Relaxed structures: RbTlS5

In RbTlS5, one S atom in 20 (site 3 of 3) was replaced by Cl or Te. All runs used one cell of 28 atoms, in which the atoms and the lattice relaxed.

RbTlS5 (Cm), relaxed in HISS:
{"group": "Cm", "cell": {"a": 10.766, "b": 8.921, "c": 4.587, "beta": 105.74}, "sites": [["Rb", "2a", 0.002, 0, 0.0061], ["S", "2a", 0.2115, 0.5, 0.2423], ["S", "4b", 0.0297, 0.2728, 0.5152], ["S", "4b", 0.2141, 0.3143, 0.5037], ["Tl", "2a", 0.4196, 0, 0.847]]}

Te substituting for S (site 3 of 3) in RbTlS5 (Cm), 1 in 20, relaxed in HSE06:
28
Lattice="0.0468 -8.9843 -0.0007 -3.1065 -4.478 -9.2148 11.123 -0.0554 0.2166" pbc="T T T"
Tl -2.494 -9.032 -8.574
Tl 3.037 -4.518 -8.355
S 1.514 -11.411 -6.923
S 7.056 -11.113 -6.865
S 7.114 -6.923 -6.929
S 1.662 -6.679 -6.921
S -0.502 -11.725 -6.808
S 5.064 -10.661 -6.766
S 5.108 -7.299 -6.765
Te -0.675 -6.412 -6.756
S 4.839 -8.978 -5.603
S -0.884 -4.319 -5.534
Rb 1.402 -9.007 -4.542
Rb 6.754 -4.535 -4.531
Tl 1.84 -4.446 -3.862
Tl 7.451 -9.032 -3.714
S 0.323 -6.541 -2.387
S 5.896 -6.934 -2.284
S 0.321 -2.395 -2.32
S 5.847 -2.129 -2.259
S 3.89 -7.333 -2.223
S 9.439 -6.197 -2.16
S 3.844 -1.715 -2.215
S 9.434 -2.828 -2.071
S 3.593 -9.013 -1.07
S 9.124 -4.541 -0.976
Rb 0.048 -8.939 -0.082
Rb 5.698 -4.557 0.084

Te substituting for S (site 3 of 3) in RbTlS5 (Cm), 1 in 20, relaxed in PBEsol:
28
Lattice="0.0532 -8.8977 0.0203 -2.7173 -4.4113 -8.4425 10.3216 -0.065 0.003" pbc="T T T"
Tl -1.91 -8.947 -8.026
Tl 3.197 -4.487 -7.879
S 6.754 -6.907 -6.642
S 1.643 -11.371 -6.412
S 6.811 -10.895 -6.414
S 4.781 -10.585 -6.267
S 4.744 -7.212 -6.301
S 1.736 -6.477 -6.332
S -0.397 -11.588 -6.233
Te -0.647 -6.383 -6.136
S 4.523 -8.894 -5.092
S -0.818 -4.235 -4.932
Rb 6.171 -4.499 -4.362
Rb 1.263 -8.955 -4.207
Tl 2.012 -4.419 -3.774
Tl 7.222 -8.952 -3.695
S 5.634 -6.944 -2.171
S 0.451 -6.389 -2.215
S 8.736 -6.147 -2.174
S 5.58 -2.026 -2.179
S 0.45 -2.458 -2.102
S 3.548 -1.719 -2.075
S 3.6 -7.233 -2.048
S 8.73 -2.766 -2.015
S 3.287 -8.924 -0.878
S 8.401 -4.503 -0.935
Rb 10.195 -8.878 -0.123
Rb 5.083 -4.481 -0.051

Te substituting for S (site 3 of 3) in RbTlS5 (Cm), 1 in 20, relaxed in r2SCAN:
28
Lattice="0.0246 -8.997 -0.0003 -2.8567 -4.4902 -8.7181 10.7499 -0.03 0.0168" pbc="T T T"
Tl -2.144 -9.086 -8.211
Tl 3.231 -4.519 -8.093
S 6.987 -6.99 -6.717
S 1.619 -11.466 -6.621
S 6.975 -11.063 -6.627
S 1.784 -6.594 -6.56
S -0.412 -11.712 -6.48
S 4.96 -10.7 -6.509
S 4.971 -7.313 -6.529
Te -0.574 -6.414 -6.441
S 4.684 -9 -5.351
S -0.816 -4.299 -5.209
Rb 6.53 -4.53 -4.425
Rb 1.344 -9.039 -4.331
Tl 7.386 -9.02 -3.771
Tl 1.978 -4.465 -3.792
S 5.765 -6.981 -2.255
S 0.377 -6.504 -2.275
S 3.742 -7.313 -2.167
S 9.102 -6.193 -2.23
S 0.371 -2.457 -2.191
S 5.738 -2.049 -2.238
S 9.094 -2.794 -2.109
S 3.715 -1.711 -2.149
S 3.409 -9.002 -1.004
S 8.753 -4.53 -1.029
Rb 10.637 -8.982 -0.083
Rb 5.376 -4.525 -0.028

Te substituting for S (site 3 of 3) in RbTlS5 (Cm), 1 in 20, relaxed in HISS:
28
Lattice="0.0371 -8.916 -0.0031 -3.0174 -4.4493 -8.9686 10.9161 -0.0439 0.1677" pbc="T T T"
Tl -2.358 -8.976 -8.391
Tl 3.094 -4.481 -8.213
S 1.522 -11.357 -6.757
S 6.994 -6.913 -6.759
S 6.96 -10.987 -6.707
S 1.688 -6.582 -6.731
S -0.488 -11.641 -6.645
S 4.969 -10.581 -6.609
S 4.996 -7.265 -6.614
Te -0.638 -6.344 -6.597
S 4.73 -8.92 -5.449
S -0.857 -4.284 -5.367
Rb 1.352 -8.952 -4.427
Rb 6.62 -4.489 -4.432
Tl 1.888 -4.418 -3.819
Tl 7.384 -8.948 -3.723
S 0.321 -6.461 -2.337
S 3.797 -7.28 -2.177
S 5.797 -6.913 -2.248
S 9.237 -6.125 -2.153
S 0.332 -2.421 -2.248
S 5.76 -2.058 -2.217
S 3.761 -1.683 -2.157
S 9.242 -2.801 -2.038
S 3.502 -8.933 -1.017
S 8.931 -4.501 -0.953
Rb 10.896 -8.92 0.081
Rb 5.545 -4.511 0.052
